Relaxed structures from a DFT study of an adlayer of CH3 on Hf/N-terminated HfN(100)

They can include metastable forms and reference structures, such as a clean host or a free molecule. Learned potentials proposed many of the starting structures, and made any amorphous part.

A slab (CH3Hf40N40), relaxed in rev-vdW-DF2 with the first 40 atoms held:
84
Lattice="10.1277 0 0 0 10.1277 0 0 0 25" pbc="T T F"
N 0.01 0 6
Hf 5.074 0 6
N 3.048 1.013 6
Hf 8.112 1.013 6
Hf 1.023 2.026 6
N 6.087 2.026 6
Hf 4.061 3.038 6
N 9.125 3.038 6
N 2.035 4.051 6
Hf 7.099 4.051 6
Hf 0.01 5.064 6
N 5.074 5.064 6
Hf 3.048 6.077 6
N 8.112 6.077 6
N 1.023 7.089 6
Hf 6.087 7.089 6
N 4.061 8.102 6
Hf 9.125 8.102 6
Hf 2.035 9.115 6
N 7.099 9.115 6
Hf 0.01 0 8.265
N 5.074 0 8.265
Hf 3.048 1.013 8.265
N 8.112 1.013 8.265
N 1.023 2.026 8.265
Hf 6.087 2.026 8.265
N 4.061 3.038 8.265
Hf 9.125 3.038 8.265
Hf 2.035 4.051 8.265
N 7.099 4.051 8.265
N 0.01 5.064 8.265
Hf 5.074 5.064 8.265
N 3.048 6.077 8.265
Hf 8.112 6.077 8.265
Hf 1.023 7.089 8.265
N 6.087 7.089 8.265
Hf 4.061 8.102 8.265
N 9.125 8.102 8.265
N 2.035 9.115 8.265
Hf 7.099 9.115 8.265
Hf 5.07 0.001 10.53
Hf 8.111 1.009 10.529
Hf 1.023 2.026 10.531
N 6.087 2.026 10.549
Hf 4.062 3.042 10.53
Hf 7.103 4.05 10.53
Hf 0.024 5.091 10.53
Hf 3.022 6.091 10.53
Hf 6.087 7.09 10.531
Hf 9.152 8.088 10.531
Hf 2.021 9.088 10.531
N 3.043 1.005 10.558
N 9.13 3.046 10.557
N 2.035 4.053 10.557
N 5.066 5.069 10.558
N 8.114 6.077 10.558
N 1.023 7.089 10.563
N 4.059 8.102 10.557
N 7.107 9.11 10.558
N 0.01 10.126 10.558
Hf 0.008 0.007 12.712
Hf 3.052 1.017 12.707
Hf 6.087 2.026 12.71
Hf 9.122 3.035 12.707
Hf 2.038 4.044 12.711
Hf 5.078 5.06 12.707
Hf 8.105 6.074 12.711
Hf 4.069 8.104 12.711
Hf 7.095 9.119 12.707
N 0.006 5.06 12.822
N 3.053 6.074 12.821
N 9.121 8.106 12.822
N 2.039 9.119 12.821
N 5.07 0.001 12.854
N 8.111 1.009 12.854
N 1.023 2.026 12.853
N 4.062 3.042 12.854
N 7.103 4.05 12.854
N 6.087 7.09 12.852
Hf 1.023 7.088 12.986
C 1.026 7.047 15.272
H 1.425 6.097 15.676
H 0.013 7.162 15.701
H 1.642 7.852 15.715

A slab (C3H9Hf40N40), relaxed in rev-vdW-DF2 with the first 40 atoms held:
92
Lattice="10.1277 0 0 0 10.1277 0 0 0 25" pbc="T T F"
N 0.01 0 6
Hf 5.074 0 6
N 3.048 1.013 6
Hf 8.112 1.013 6
Hf 1.023 2.026 6
N 6.087 2.026 6
Hf 4.061 3.038 6
N 9.125 3.038 6
N 2.035 4.051 6
Hf 7.099 4.051 6
Hf 0.01 5.064 6
N 5.074 5.064 6
Hf 3.048 6.077 6
N 8.112 6.077 6
N 1.023 7.089 6
Hf 6.087 7.089 6
N 4.061 8.102 6
Hf 9.125 8.102 6
Hf 2.035 9.115 6
N 7.099 9.115 6
Hf 0.01 0 8.265
N 5.074 0 8.265
Hf 3.048 1.013 8.265
N 8.112 1.013 8.265
N 1.023 2.026 8.265
Hf 6.087 2.026 8.265
N 4.061 3.038 8.265
Hf 9.125 3.038 8.265
Hf 2.035 4.051 8.265
N 7.099 4.051 8.265
N 0.01 5.064 8.265
Hf 5.074 5.064 8.265
N 3.048 6.077 8.265
Hf 8.112 6.077 8.265
Hf 1.023 7.089 8.265
N 6.087 7.089 8.265
Hf 4.061 8.102 8.265
N 9.125 8.102 8.265
N 2.035 9.115 8.265
Hf 7.099 9.115 8.265
Hf 5.042 0.015 10.523
Hf 8.127 1.041 10.523
Hf 1.023 2.026 10.531
Hf 4.047 3.01 10.523
Hf 7.131 4.036 10.522
Hf 0.008 5.057 10.532
Hf 3.011 6.094 10.522
Hf 6.087 7.089 10.526
Hf 9.162 8.084 10.522
Hf 2.037 9.121 10.53
N 0.009 -0.001 10.567
N 3.039 1.012 10.571
N 6.087 2.025 10.555
N 9.134 3.039 10.571
N 2.036 4.052 10.567
N 5.068 5.056 10.573
N 8.114 6.076 10.557
N 1.023 7.089 10.571
N 4.059 8.103 10.557
N 7.105 9.123 10.574
Hf 6.087 2.025 12.706
Hf 2.043 4.051 12.712
Hf 5.079 5.07 12.7
Hf 8.101 6.082 12.709
Hf 4.072 8.096 12.709
Hf 7.094 9.109 12.7
Hf 0.003 10.127 12.712
N 8.111 1.008 12.82
N 1.022 2.025 12.794
N 4.063 3.042 12.82
N 7.098 4.053 12.819
N 0.013 5.063 12.793
N 3.049 6.071 12.82
N 9.124 8.107 12.82
N 2.033 9.116 12.791
N 5.075 10.125 12.82
N 6.087 7.089 12.858
Hf 3.057 1.013 13.004
Hf 9.116 3.039 13.004
Hf 1.024 7.09 13.002
C 3.051 1.043 15.272
C 9.093 3.031 15.273
C 1.071 7.105 15.271
H 2.591 0.136 15.708
H 4.068 1.11 15.704
H 2.486 1.9 15.684
H 9.873 2.377 15.704
H 8.131 2.68 15.689
H 9.265 4.036 15.703
H 0.878 6.106 15.705
H 2.049 7.431 15.672
H 0.32 7.784 15.718

A slab (C3H9Hf40N40), relaxed in rev-vdW-DF2 with the first 40 atoms held:
92
Lattice="10.1277 0 0 0 10.1277 0 0 0 25" pbc="T T F"
N 0.01 0 6
Hf 5.074 0 6
N 3.048 1.013 6
Hf 8.112 1.013 6
Hf 1.023 2.026 6
N 6.087 2.026 6
Hf 4.061 3.038 6
N 9.125 3.038 6
N 2.035 4.051 6
Hf 7.099 4.051 6
Hf 0.01 5.064 6
N 5.074 5.064 6
Hf 3.048 6.077 6
N 8.112 6.077 6
N 1.023 7.089 6
Hf 6.087 7.089 6
N 4.061 8.102 6
Hf 9.125 8.102 6
Hf 2.035 9.115 6
N 7.099 9.115 6
Hf 0.01 0 8.265
N 5.074 0 8.265
Hf 3.048 1.013 8.265
N 8.112 1.013 8.265
N 1.023 2.026 8.265
Hf 6.087 2.026 8.265
N 4.061 3.038 8.265
Hf 9.125 3.038 8.265
Hf 2.035 4.051 8.265
N 7.099 4.051 8.265
N 0.01 5.064 8.265
Hf 5.074 5.064 8.265
N 3.048 6.077 8.265
Hf 8.112 6.077 8.265
Hf 1.023 7.089 8.265
N 6.087 7.089 8.265
Hf 4.061 8.102 8.265
N 9.125 8.102 8.265
N 2.035 9.115 8.265
Hf 7.099 9.115 8.265
Hf 8.112 1.013 10.531
Hf 1.016 2.027 10.532
Hf 4.043 3.001 10.523
Hf 7.127 4.037 10.523
Hf 10.123 5.032 10.523
Hf 3.048 6.077 10.526
Hf 6.101 7.121 10.523
Hf 9.097 8.116 10.523
Hf 2.053 9.152 10.522
Hf 5.08 10.126 10.53
N 0.011 -0.001 10.567
N 3.048 1.013 10.571
N 6.086 2.026 10.567
N 9.126 3.029 10.571
N 2.035 4.049 10.557
N 5.082 5.058 10.574
N 8.112 6.077 10.555
N 1.015 7.095 10.573
N 4.061 8.104 10.557
N 7.099 9.124 10.571
Hf 6.086 2.033 12.712
Hf 2.041 4.062 12.709
Hf 5.068 5.069 12.7
Hf 8.112 6.077 12.706
Hf 1.029 7.085 12.7
Hf 4.055 8.091 12.709
Hf 0.01 10.12 12.712
N 5.075 0.003 12.791
N 8.112 1.013 12.794
N 1.022 2.023 12.792
N 4.066 3.039 12.82
N 7.095 4.053 12.82
N 0.012 5.065 12.819
N 6.084 7.089 12.82
N 9.129 8.1 12.82
N 2.03 9.114 12.82
N 3.048 6.077 12.858
Hf 3.048 1.011 13.002
Hf 9.125 3.047 13.004
Hf 7.1 9.107 13.004
C 3.052 0.965 15.272
C 9.109 3.062 15.272
C 7.134 9.127 15.272
H 3.473 0.025 15.674
H 2.035 1.054 15.698
H 3.645 1.781 15.724
H 8.396 2.331 15.697
H 10.096 2.813 15.706
H 8.828 4.046 15.692
H 7.103 8.112 15.713
H 8.043 9.61 15.678
H 6.278 9.676 15.706

A slab (C3H9Hf40N40), relaxed in rev-vdW-DF2 with the first 40 atoms held:
92
Lattice="10.1277 0 0 0 10.1277 0 0 0 25" pbc="T T F"
N 0.01 0 6
Hf 5.074 0 6
N 3.048 1.013 6
Hf 8.112 1.013 6
Hf 1.023 2.026 6
N 6.087 2.026 6
Hf 4.061 3.038 6
N 9.125 3.038 6
N 2.035 4.051 6
Hf 7.099 4.051 6
Hf 0.01 5.064 6
N 5.074 5.064 6
Hf 3.048 6.077 6
N 8.112 6.077 6
N 1.023 7.089 6
Hf 6.087 7.089 6
N 4.061 8.102 6
Hf 9.125 8.102 6
Hf 2.035 9.115 6
N 7.099 9.115 6
Hf 0.01 0 8.265
N 5.074 0 8.265
Hf 3.048 1.013 8.265
N 8.112 1.013 8.265
N 1.023 2.026 8.265
Hf 6.087 2.026 8.265
N 4.061 3.038 8.265
Hf 9.125 3.038 8.265
Hf 2.035 4.051 8.265
N 7.099 4.051 8.265
N 0.01 5.064 8.265
Hf 5.074 5.064 8.265
N 3.048 6.077 8.265
Hf 8.112 6.077 8.265
Hf 1.023 7.089 8.265
N 6.087 7.089 8.265
Hf 4.061 8.102 8.265
N 9.125 8.102 8.265
N 2.035 9.115 8.265
Hf 7.099 9.115 8.265
Hf 8.112 1.013 10.531
Hf 1.016 2.027 10.531
Hf 4.043 3.001 10.523
Hf 7.127 4.037 10.523
Hf 10.123 5.032 10.522
Hf 3.048 6.077 10.526
Hf 6.101 7.121 10.523
Hf 9.097 8.116 10.523
Hf 2.053 9.152 10.522
Hf 5.08 10.126 10.53
N 0.011 -0.001 10.567
N 3.048 1.012 10.571
N 6.086 2.026 10.567
N 9.126 3.029 10.571
N 2.035 4.049 10.557
N 5.082 5.058 10.574
N 8.112 6.077 10.555
N 1.015 7.095 10.573
N 4.061 8.104 10.557
N 7.099 9.124 10.571
Hf 6.086 2.033 12.712
Hf 2.042 4.062 12.709
Hf 5.068 5.069 12.7
Hf 8.112 6.077 12.706
Hf 1.029 7.085 12.7
Hf 4.055 8.091 12.709
Hf 0.01 10.12 12.712
N 5.075 0.003 12.791
N 8.112 1.013 12.794
N 1.022 2.023 12.793
N 4.066 3.039 12.82
N 7.095 4.053 12.82
N 0.013 5.065 12.819
N 6.084 7.089 12.82
N 9.129 8.1 12.82
N 2.03 9.114 12.82
N 3.048 6.077 12.858
Hf 3.048 1.011 13.002
Hf 9.126 3.047 13.004
Hf 7.099 9.106 13.004
C 3.051 0.961 15.271
C 9.113 3.065 15.272
C 7.134 9.114 15.272
H 3.466 0.017 15.671
H 2.035 1.056 15.697
H 3.651 1.772 15.726
H 8.426 2.31 15.7
H 10.108 2.853 15.706
H 8.797 4.039 15.69
H 7.207 8.098 15.704
H 6.227 9.571 15.71
H 7.99 9.684 15.68

A slab (C3H9Hf40N40), relaxed in rev-vdW-DF2 with the first 40 atoms held:
92
Lattice="10.1277 0 0 0 10.1277 0 0 0 25" pbc="T T F"
N 0.01 0 6
Hf 5.074 0 6
N 3.048 1.013 6
Hf 8.112 1.013 6
Hf 1.023 2.026 6
N 6.087 2.026 6
Hf 4.061 3.038 6
N 9.125 3.038 6
N 2.035 4.051 6
Hf 7.099 4.051 6
Hf 0.01 5.064 6
N 5.074 5.064 6
Hf 3.048 6.077 6
N 8.112 6.077 6
N 1.023 7.089 6
Hf 6.087 7.089 6
N 4.061 8.102 6
Hf 9.125 8.102 6
Hf 2.035 9.115 6
N 7.099 9.115 6
Hf 0.01 0 8.265
N 5.074 0 8.265
Hf 3.048 1.013 8.265
N 8.112 1.013 8.265
N 1.023 2.026 8.265
Hf 6.087 2.026 8.265
N 4.061 3.038 8.265
Hf 9.125 3.038 8.265
Hf 2.035 4.051 8.265
N 7.099 4.051 8.265
N 0.01 5.064 8.265
Hf 5.074 5.064 8.265
N 3.048 6.077 8.265
Hf 8.112 6.077 8.265
Hf 1.023 7.089 8.265
N 6.087 7.089 8.265
Hf 4.061 8.102 8.265
N 9.125 8.102 8.265
N 2.035 9.115 8.265
Hf 7.099 9.115 8.265
Hf 5.074 0 10.531
Hf 8.098 0.985 10.523
Hf 1.054 2.011 10.523
Hf 4.059 3.032 10.53
Hf 7.063 4.069 10.522
Hf 0.01 5.064 10.526
Hf 3.086 6.059 10.522
Hf 6.088 7.096 10.532
Hf 9.093 8.117 10.522
Hf 2.05 9.143 10.523
N 0.01 0 10.555
N 3.058 1.014 10.571
N 6.087 2.026 10.567
N 9.119 3.031 10.574
N 2.038 4.051 10.557
N 5.074 5.064 10.571
N 8.11 6.078 10.557
N 1.029 7.097 10.573
N 4.061 8.102 10.567
N 7.09 9.114 10.571
Hf 0.01 0 12.706
Hf 6.094 2.026 12.712
Hf 9.13 3.045 12.7
Hf 2.024 4.057 12.709
Hf 8.123 6.071 12.709
Hf 1.018 7.083 12.7
Hf 4.054 8.102 12.712
N 5.074 0 12.794
N 8.114 1.018 12.82
N 1.022 2.028 12.82
N 4.064 3.037 12.791
N 7.1 4.047 12.82
N 3.048 6.083 12.819
N 6.084 7.09 12.793
N 9.126 8.1 12.818
N 2.034 9.111 12.82
N 0.01 5.064 12.858
Hf 3.039 1.013 13.004
Hf 5.072 5.063 13.002
Hf 7.109 9.115 13.004
C 3.038 0.989 15.273
C 5.026 5.045 15.271
C 7.132 9.129 15.272
H 3.672 0.184 15.689
H 2.028 0.837 15.699
H 3.417 1.932 15.708
H 5.751 4.338 15.716
H 4.036 4.756 15.672
H 5.257 6.035 15.707
H 6.903 8.139 15.708
H 8.114 9.427 15.687
H 6.392 9.83 15.702

A slab (C5H15Hf40N40), relaxed in rev-vdW-DF2 with the first 40 atoms held:
100
Lattice="10.1277 0 0 0 10.1277 0 0 0 25" pbc="T T F"
N 0.01 0 6
Hf 5.074 0 6
N 3.048 1.013 6
Hf 8.112 1.013 6
Hf 1.023 2.026 6
N 6.087 2.026 6
Hf 4.061 3.038 6
N 9.125 3.038 6
N 2.035 4.051 6
Hf 7.099 4.051 6
Hf 0.01 5.064 6
N 5.074 5.064 6
Hf 3.048 6.077 6
N 8.112 6.077 6
N 1.023 7.089 6
Hf 6.087 7.089 6
N 4.061 8.102 6
Hf 9.125 8.102 6
Hf 2.035 9.115 6
N 7.099 9.115 6
Hf 0.01 0 8.265
N 5.074 0 8.265
Hf 3.048 1.013 8.265
N 8.112 1.013 8.265
N 1.023 2.026 8.265
Hf 6.087 2.026 8.265
N 4.061 3.038 8.265
Hf 9.125 3.038 8.265
Hf 2.035 4.051 8.265
N 7.099 4.051 8.265
N 0.01 5.064 8.265
Hf 5.074 5.064 8.265
N 3.048 6.077 8.265
Hf 8.112 6.077 8.265
Hf 1.023 7.089 8.265
N 6.087 7.089 8.265
Hf 4.061 8.102 8.265
N 9.125 8.102 8.265
N 2.035 9.115 8.265
Hf 7.099 9.115 8.265
Hf 5.074 0 10.519
Hf 8.112 1.013 10.519
Hf 1.023 2.026 10.52
Hf 4.061 3.038 10.519
Hf 7.099 4.051 10.519
Hf 0.01 5.064 10.518
Hf 3.048 6.077 10.518
Hf 6.087 7.09 10.52
Hf 9.125 8.102 10.519
Hf 2.035 9.115 10.519
N 0.01 0 10.566
N 3.048 1.012 10.577
N 6.087 2.026 10.566
N 9.125 3.039 10.577
N 2.035 4.051 10.566
N 5.074 5.064 10.577
N 8.112 6.077 10.566
N 1.023 7.089 10.576
N 4.061 8.102 10.566
N 7.1 9.115 10.577
Hf 0.01 0 12.708
Hf 6.087 2.026 12.707
Hf 2.036 4.052 12.707
Hf 8.112 6.077 12.707
Hf 4.061 8.102 12.707
N 5.075 0 12.79
N 8.112 1.014 12.79
N 1.023 2.026 12.791
N 4.061 3.038 12.79
N 7.098 4.051 12.79
N 0.01 5.064 12.789
N 3.048 6.078 12.79
N 6.087 7.09 12.791
N 9.125 8.102 12.789
N 2.034 9.115 12.79
Hf 3.048 1.011 13.012
Hf 9.125 3.04 13.012
Hf 5.072 5.064 13.012
Hf 1.024 7.088 13.014
Hf 7.101 9.115 13.011
C 3.053 0.967 15.267
C 9.121 3.088 15.267
C 5.028 5.065 15.267
C 1.051 7.061 15.267
C 7.146 9.113 15.267
H 3.471 0.027 15.673
H 2.039 1.06 15.698
H 3.65 1.785 15.711
H 8.491 2.295 15.712
H 0.003 2.955 15.699
H 8.741 4.045 15.671
H 5.852 4.478 15.713
H 4.091 4.64 15.674
H 1.173 6.042 15.678
H 5.11 6.082 15.694
H 0.12 7.46 15.71
H 1.875 7.664 15.691
H 7.077 8.095 15.695
H 8.075 9.553 15.675
H 6.314 9.689 15.713

A slab (C5H15Hf40N40), relaxed in rev-vdW-DF2 with the first 40 atoms held:
100
Lattice="10.1277 0 0 0 10.1277 0 0 0 25" pbc="T T F"
N 0.01 0 6
Hf 5.074 0 6
N 3.048 1.013 6
Hf 8.112 1.013 6
Hf 1.023 2.026 6
N 6.087 2.026 6
Hf 4.061 3.038 6
N 9.125 3.038 6
N 2.035 4.051 6
Hf 7.099 4.051 6
Hf 0.01 5.064 6
N 5.074 5.064 6
Hf 3.048 6.077 6
N 8.112 6.077 6
N 1.023 7.089 6
Hf 6.087 7.089 6
N 4.061 8.102 6
Hf 9.125 8.102 6
Hf 2.035 9.115 6
N 7.099 9.115 6
Hf 0.01 0 8.265
N 5.074 0 8.265
Hf 3.048 1.013 8.265
N 8.112 1.013 8.265
N 1.023 2.026 8.265
Hf 6.087 2.026 8.265
N 4.061 3.038 8.265
Hf 9.125 3.038 8.265
Hf 2.035 4.051 8.265
N 7.099 4.051 8.265
N 0.01 5.064 8.265
Hf 5.074 5.064 8.265
N 3.048 6.077 8.265
Hf 8.112 6.077 8.265
Hf 1.023 7.089 8.265
N 6.087 7.089 8.265
Hf 4.061 8.102 8.265
N 9.125 8.102 8.265
N 2.035 9.115 8.265
Hf 7.099 9.115 8.265
Hf 5.074 0 10.518
Hf 8.112 1.013 10.518
Hf 1.023 2.026 10.52
Hf 4.061 3.038 10.519
Hf 7.099 4.051 10.519
Hf 0.01 5.064 10.519
Hf 3.049 6.077 10.519
Hf 6.087 7.09 10.52
Hf 9.125 8.102 10.519
Hf 2.035 9.115 10.519
N 0.01 0 10.577
N 3.049 1.013 10.566
N 6.087 2.025 10.576
N 9.125 3.039 10.566
N 2.036 4.051 10.577
N 5.074 5.064 10.566
N 8.112 6.076 10.577
N 1.023 7.09 10.566
N 4.061 8.103 10.577
N 7.1 9.116 10.566
Hf 3.049 1.013 12.707
Hf 9.124 3.038 12.707
Hf 5.074 5.064 12.707
Hf 1.023 7.09 12.707
Hf 7.1 9.116 12.707
N 5.074 0 12.789
N 8.112 1.014 12.79
N 1.023 2.026 12.791
N 4.061 3.038 12.789
N 7.098 4.051 12.79
N 0.011 5.064 12.79
N 3.049 6.078 12.79
N 6.087 7.09 12.791
N 9.125 8.102 12.791
N 2.035 9.115 12.79
Hf 0.008 0.001 13.012
Hf 6.087 2.024 13.014
Hf 2.037 4.051 13.011
Hf 8.112 6.075 13.011
Hf 4.061 8.104 13.012
C 10.093 0.002 15.267
C 6.102 1.988 15.267
C 2.082 4.059 15.267
C 8.105 6.03 15.267
C 4.041 8.146 15.267
H 0.043 1.02 15.694
H 6.36 0.993 15.675
H 5.122 2.255 15.704
H 6.833 2.697 15.7
H 1.96 3.049 15.701
H 3.033 4.452 15.672
H 1.281 4.681 15.709
H 8.608 5.134 15.676
H 7.083 6.025 15.691
H 8.618 6.901 15.716
H 3.317 7.433 15.703
H 5.023 7.893 15.708
H 3.774 9.141 15.671
H 0.792 9.547 15.713
H 9.159 9.701 15.675

A slab (C5H15Hf40N40), relaxed in rev-vdW-DF2 with the first 40 atoms held:
100
Lattice="10.1277 0 0 0 10.1277 0 0 0 25" pbc="T T F"
N 0.01 0 6
Hf 5.074 0 6
N 3.048 1.013 6
Hf 8.112 1.013 6
Hf 1.023 2.026 6
N 6.087 2.026 6
Hf 4.061 3.038 6
N 9.125 3.038 6
N 2.035 4.051 6
Hf 7.099 4.051 6
Hf 0.01 5.064 6
N 5.074 5.064 6
Hf 3.048 6.077 6
N 8.112 6.077 6
N 1.023 7.089 6
Hf 6.087 7.089 6
N 4.061 8.102 6
Hf 9.125 8.102 6
Hf 2.035 9.115 6
N 7.099 9.115 6
Hf 0.01 0 8.265
N 5.074 0 8.265
Hf 3.048 1.013 8.265
N 8.112 1.013 8.265
N 1.023 2.026 8.265
Hf 6.087 2.026 8.265
N 4.061 3.038 8.265
Hf 9.125 3.038 8.265
Hf 2.035 4.051 8.265
N 7.099 4.051 8.265
N 0.01 5.064 8.265
Hf 5.074 5.064 8.265
N 3.048 6.077 8.265
Hf 8.112 6.077 8.265
Hf 1.023 7.089 8.265
N 6.087 7.089 8.265
Hf 4.061 8.102 8.265
N 9.125 8.102 8.265
N 2.035 9.115 8.265
Hf 7.099 9.115 8.265
Hf 8.091 1.057 10.514
Hf 1.011 2.077 10.513
Hf 4.069 3.036 10.514
Hf 7.131 4.045 10.528
Hf 10.123 5.038 10.53
Hf 3.041 6.073 10.514
Hf 6.081 7.087 10.517
Hf 9.109 8.065 10.516
Hf 2.07 9.102 10.515
Hf 5.077 10.123 10.514
N 0.009 0.003 10.595
N 3.041 1.019 10.569
N 6.082 2.028 10.582
N 9.126 3.036 10.574
N 2.04 4.058 10.583
N 5.08 5.06 10.582
N 8.107 6.072 10.583
N 1.018 7.082 10.57
N 4.066 8.097 10.568
N 7.105 9.122 10.569
Hf 3.047 1.007 12.703
Hf 5.07 5.068 12.71
Hf 1.024 7.105 12.707
Hf 7.104 9.109 12.703
Hf 0.013 10.125 12.703
N 8.1 1.003 12.798
N 1.037 2.027 12.798
N 4.062 3.041 12.755
N 7.09 4.051 12.808
N 0.015 5.067 12.805
N 3.052 6.085 12.771
N 6.082 7.084 12.78
N 9.128 8.108 12.812
N 2.035 9.122 12.825
N 5.075 10.117 12.769
Hf 6.07 2.015 13.012
Hf 9.129 3.021 13.001
Hf 2.05 4.055 13.014
Hf 8.114 6.091 13.023
Hf 4.056 8.106 13.008
C 5.742 1.92 15.242
C 9.187 2.845 15.243
C 2.364 4.168 15.242
C 8.045 6.252 15.268
C 4.067 8.051 15.263
H 4.733 1.566 15.526
H 3.392 4.455 15.533
H 9.546 1.855 15.589
H 7.676 7.229 15.633
H 6.459 1.247 15.747
H 5.861 2.909 15.723
H 8.194 2.987 15.699
H 9.857 3.591 15.701
H 1.696 4.914 15.715
H 7.39 5.485 15.721
H 9.04 6.101 15.726
H 4.657 7.205 15.664
H 3.056 7.948 15.698
H 4.503 8.965 15.708
H 2.158 3.209 15.751

A slab (C5H15Hf40N40), relaxed in rev-vdW-DF2 with the first 40 atoms held:
100
Lattice="10.1277 0 0 0 10.1277 0 0 0 25" pbc="T T F"
N 0.01 0 6
Hf 5.074 0 6
N 3.048 1.013 6
Hf 8.112 1.013 6
Hf 1.023 2.026 6
N 6.087 2.026 6
Hf 4.061 3.038 6
N 9.125 3.038 6
N 2.035 4.051 6
Hf 7.099 4.051 6
Hf 0.01 5.064 6
N 5.074 5.064 6
Hf 3.048 6.077 6
N 8.112 6.077 6
N 1.023 7.089 6
Hf 6.087 7.089 6
N 4.061 8.102 6
Hf 9.125 8.102 6
Hf 2.035 9.115 6
N 7.099 9.115 6
Hf 0.01 0 8.265
N 5.074 0 8.265
Hf 3.048 1.013 8.265
N 8.112 1.013 8.265
N 1.023 2.026 8.265
Hf 6.087 2.026 8.265
N 4.061 3.038 8.265
Hf 9.125 3.038 8.265
Hf 2.035 4.051 8.265
N 7.099 4.051 8.265
N 0.01 5.064 8.265
Hf 5.074 5.064 8.265
N 3.048 6.077 8.265
Hf 8.112 6.077 8.265
Hf 1.023 7.089 8.265
N 6.087 7.089 8.265
Hf 4.061 8.102 8.265
N 9.125 8.102 8.265
N 2.035 9.115 8.265
Hf 7.099 9.115 8.265
Hf 5.075 0.005 10.511
Hf 8.136 0.97 10.517
Hf 1.054 2.011 10.527
Hf 4.024 3.049 10.525
Hf 7.062 4.063 10.513
Hf 0.04 5.047 10.512
Hf 3.071 6.035 10.515
Hf 6.089 7.093 10.509
Hf 9.108 8.142 10.515
Hf 2.017 9.159 10.518
N 0.015 0.006 10.572
N 3.06 1.014 10.583
N 6.086 2.025 10.586
N 9.122 3.03 10.592
N 2.029 4.046 10.575
N 5.074 5.063 10.57
N 8.123 6.079 10.574
N 1.027 7.095 10.591
N 4.05 8.101 10.586
N 7.09 9.113 10.574
N 5.078 0.001 12.746
Hf 6.092 2.027 12.71
Hf 9.123 3.046 12.71
Hf 8.109 6.069 12.7
Hf 1.018 7.084 12.708
Hf 4.065 8.101 12.707
N 8.107 1.014 12.816
N 1.03 2.024 12.793
N 4.061 3.044 12.795
N 7.105 4.04 12.811
N 10.124 5.072 12.796
N 3.052 6.087 12.805
N 6.082 7.086 12.756
N 9.12 8.095 12.809
N 2.043 9.108 12.8
Hf 3.066 1.006 13.018
Hf 2.019 4.067 13.002
Hf 5.087 5.067 13.005
Hf 7.084 9.107 12.999
Hf 0.006 10.124 13.01
C 3.392 0.926 15.242
C 1.793 4.203 15.243
C 6.744 8.978 15.227
C 0.026 0.008 15.26
C 5.281 5.137 15.251
H 5.723 8.65 15.5
H 4.327 1.424 15.564
H 0.936 3.613 15.622
H 1.633 5.238 15.6
H 6.256 5.528 15.598
H 3.452 10.022 15.636
H 0.079 1.037 15.665
H 5.168 4.134 15.704
H 4.51 5.77 15.728
H 7.43 8.262 15.716
H 0.902 9.61 15.678
H 9.257 9.672 15.7
H 6.895 9.947 15.739
H 2.571 1.421 15.788
H 2.684 3.829 15.775

A slab (C6H18Hf40N40), relaxed in rev-vdW-DF2 with the first 40 atoms held:
104
Lattice="10.1277 0 0 0 10.1277 0 0 0 25" pbc="T T F"
N 0.01 0 6
Hf 5.074 0 6
N 3.048 1.013 6
Hf 8.112 1.013 6
Hf 1.023 2.026 6
N 6.087 2.026 6
Hf 4.061 3.038 6
N 9.125 3.038 6
N 2.035 4.051 6
Hf 7.099 4.051 6
Hf 0.01 5.064 6
N 5.074 5.064 6
Hf 3.048 6.077 6
N 8.112 6.077 6
N 1.023 7.089 6
Hf 6.087 7.089 6
N 4.061 8.102 6
Hf 9.125 8.102 6
Hf 2.035 9.115 6
N 7.099 9.115 6
Hf 0.01 0 8.265
N 5.074 0 8.265
Hf 3.048 1.013 8.265
N 8.112 1.013 8.265
N 1.023 2.026 8.265
Hf 6.087 2.026 8.265
N 4.061 3.038 8.265
Hf 9.125 3.038 8.265
Hf 2.035 4.051 8.265
N 7.099 4.051 8.265
N 0.01 5.064 8.265
Hf 5.074 5.064 8.265
N 3.048 6.077 8.265
Hf 8.112 6.077 8.265
Hf 1.023 7.089 8.265
N 6.087 7.089 8.265
Hf 4.061 8.102 8.265
N 9.125 8.102 8.265
N 2.035 9.115 8.265
Hf 7.099 9.115 8.265
Hf 5.068 0.002 10.508
Hf 8.11 1.007 10.508
Hf 1.022 2.025 10.51
Hf 4.062 3.044 10.507
Hf 7.105 4.05 10.507
Hf 0.024 5.093 10.521
Hf 3.019 6.091 10.521
Hf 6.087 7.089 10.51
Hf 9.154 8.087 10.521
Hf 2.02 9.086 10.521
N 0.008 0 10.587
N 3.043 1.006 10.579
N 6.086 2.026 10.569
N 9.13 3.045 10.578
N 2.037 4.051 10.588
N 5.067 5.069 10.578
N 8.112 6.075 10.586
N 1.022 7.089 10.579
N 4.061 8.104 10.589
N 7.106 9.109 10.579
Hf 3.05 1.02 12.706
Hf 9.122 3.031 12.704
Hf 5.081 5.061 12.705
Hf 7.091 9.118 12.705
N 5.074 0.011 12.768
N 8.102 1.012 12.771
N 1.022 2.024 12.755
N 4.071 3.038 12.766
N 7.101 4.043 12.77
N 0.005 5.051 12.8
N 3.058 6.073 12.808
N 6.088 7.088 12.755
N 9.111 8.108 12.795
N 2.039 9.126 12.804
Hf 0.004 0.015 13.02
Hf 6.086 2.027 13.008
Hf 2.041 4.034 13.016
Hf 8.097 6.072 13.021
Hf 1.023 7.089 13.008
Hf 4.077 8.108 13.014
C 10.028 0.309 15.246
C 2.156 3.705 15.24
C 7.808 5.976 15.246
C 0.977 7.094 15.247
C 4.419 8.223 15.238
C 6.085 2.069 15.257
H 2.575 2.722 15.528
H 5.448 8.517 15.52
H 9.827 1.353 15.553
H 6.821 5.586 15.559
H 0.107 7.643 15.642
H 0.843 0.017 15.746
H 5.551 1.207 15.699
H 7.104 2.049 15.685
H 5.597 2.973 15.667
H 1.165 3.767 15.728
H 2.788 4.465 15.737
H 8.564 5.33 15.731
H 0.922 6.076 15.665
H 7.911 6.968 15.725
H 4.232 7.255 15.74
H 1.872 7.567 15.683
H 3.748 8.955 15.727
H 9.236 9.822 15.712
